Relaxed structures: Ni(111) on ZrO2(110) (polar orthorhombic hafnia structure)

The metal film is strained to fit the substrate, and the learned potential PET-MAD placed it. DFT then relaxed the substrate's upper half and the film's two nearest planes, with the rest of the film rigid.

The substrate's slab alone (48 O and 24 Zr atoms), relaxed in r2SCAN+rVV10:
72
Lattice="0 5.0843 0 -14.6153 0 0 0 0 28.3804" pbc="T T F"
O -9.794 1.207 5.5
O -2.486 1.207 5.5
O -14.202 3.432 5.522
O -6.895 3.432 5.522
O -9.684 3.839 5.686
O -2.376 3.839 5.686
Zr -11.385 0.017 5.941
Zr -4.077 0.017 5.941
O -13.302 0.846 6.035
O -5.995 0.846 6.035
Zr -8.015 5.009 5.969
Zr -0.707 5.009 5.969
O -11.787 3.279 6.818
O -4.48 3.279 6.818
Zr -9.81 2.534 7.251
Zr -2.503 2.534 7.251
Zr -13.64 2.565 7.267
Zr -6.332 2.565 7.267
O -8.114 1.271 7.598
O -0.806 1.271 7.598
O -10.989 0.742 7.717
O -3.681 0.742 7.717
O -8.056 3.832 7.718
O -0.748 3.832 7.718
O -13.272 1.263 9.092
O -5.965 1.263 9.092
O -10.411 3.255 9.13
O -3.103 3.255 9.13
O -13.171 3.813 9.201
O -5.863 3.813 9.201
Zr -7.686 0.022 9.422
Zr -0.378 0.022 9.422
Zr -11.505 5.067 9.591
Zr -4.197 5.067 9.591
O -9.514 0.711 10.001
O -2.206 0.711 10.001
O -7.998 3.253 10.467
O -0.691 3.253 10.467
Zr -13.325 2.525 10.867
Zr -6.017 2.525 10.867
Zr -9.836 2.566 11.035
Zr -2.528 2.566 11.035
O -14.42 0.713 11.326
O -7.113 0.713 11.326
O -11.659 1.271 11.256
O -4.351 1.271 11.256
O -11.557 3.806 11.364
O -4.25 3.806 11.364
O -9.466 1.292 12.739
O -2.158 1.292 12.739
O -13.837 3.287 12.742
O -6.529 3.287 12.742
O -9.408 3.815 12.859
O -2.101 3.815 12.859
Zr -11.189 0.025 13.191
Zr -3.882 0.025 13.191
Zr -7.71 5.077 13.206
Zr -0.402 5.077 13.206
O -13.042 0.739 13.638
O -5.734 0.739 13.638
O -11.525 3.392 14.424
O -4.218 3.392 14.424
Zr -9.507 2.47 14.488
Zr -2.199 2.47 14.488
Zr -13.443 2.56 14.518
Zr -6.135 2.56 14.518
O -7.837 1.299 14.771
O -0.53 1.299 14.771
O -10.629 0.894 14.935
O -3.321 0.894 14.935
O -7.727 3.751 14.958
O -0.42 3.751 14.958

The strained film alone (56 Ni atoms), relaxed in r2SCAN+rVV10:
56
Lattice="0 5.0843 0 -14.6153 0 0 0 0 28.3804" pbc="T T F"
Ni -3.325 0.077 17.186
Ni -7.5 0.44 17.186
Ni -11.676 0.803 17.186
Ni -1.237 1.166 17.186
Ni -5.412 1.529 17.186
Ni -9.588 1.893 17.186
Ni -13.764 2.256 17.186
Ni -3.325 2.619 17.186
Ni -7.5 2.982 17.186
Ni -11.676 3.345 17.186
Ni -1.237 3.708 17.186
Ni -5.412 4.072 17.186
Ni -9.588 4.435 17.186
Ni -13.764 4.798 17.186
Ni -6.076 0.258 19.153
Ni -10.252 0.621 19.153
Ni -14.428 0.984 19.153
Ni -3.988 1.347 19.153
Ni -8.164 1.71 19.153
Ni -12.34 2.073 19.153
Ni -1.9 2.437 19.153
Ni -6.076 2.8 19.153
Ni -10.252 3.163 19.153
Ni -14.428 3.526 19.153
Ni -3.988 3.889 19.153
Ni -8.164 4.253 19.153
Ni -12.34 4.616 19.153
Ni -1.9 4.979 19.153
Ni -4.655 0.078 21.127
Ni -8.831 0.441 21.127
Ni -13.007 0.804 21.127
Ni -2.567 1.168 21.127
Ni -6.743 1.531 21.127
Ni -10.919 1.894 21.127
Ni -0.479 2.257 21.127
Ni -4.655 2.62 21.127
Ni -8.831 2.983 21.127
Ni -13.007 3.347 21.127
Ni -2.567 3.71 21.127
Ni -6.743 4.073 21.127
Ni -10.919 4.436 21.127
Ni -0.479 4.799 21.127
Ni -7.439 0.32 23.128
Ni -11.615 0.683 23.128
Ni -1.175 1.047 23.128
Ni -5.351 1.41 23.128
Ni -9.527 1.773 23.128
Ni -13.703 2.136 23.128
Ni -3.263 2.499 23.128
Ni -7.439 2.862 23.128
Ni -11.615 3.226 23.128
Ni -1.175 3.589 23.128
Ni -5.351 3.952 23.128
Ni -9.527 4.315 23.128
Ni -13.703 4.678 23.128
Ni -3.263 5.041 23.128
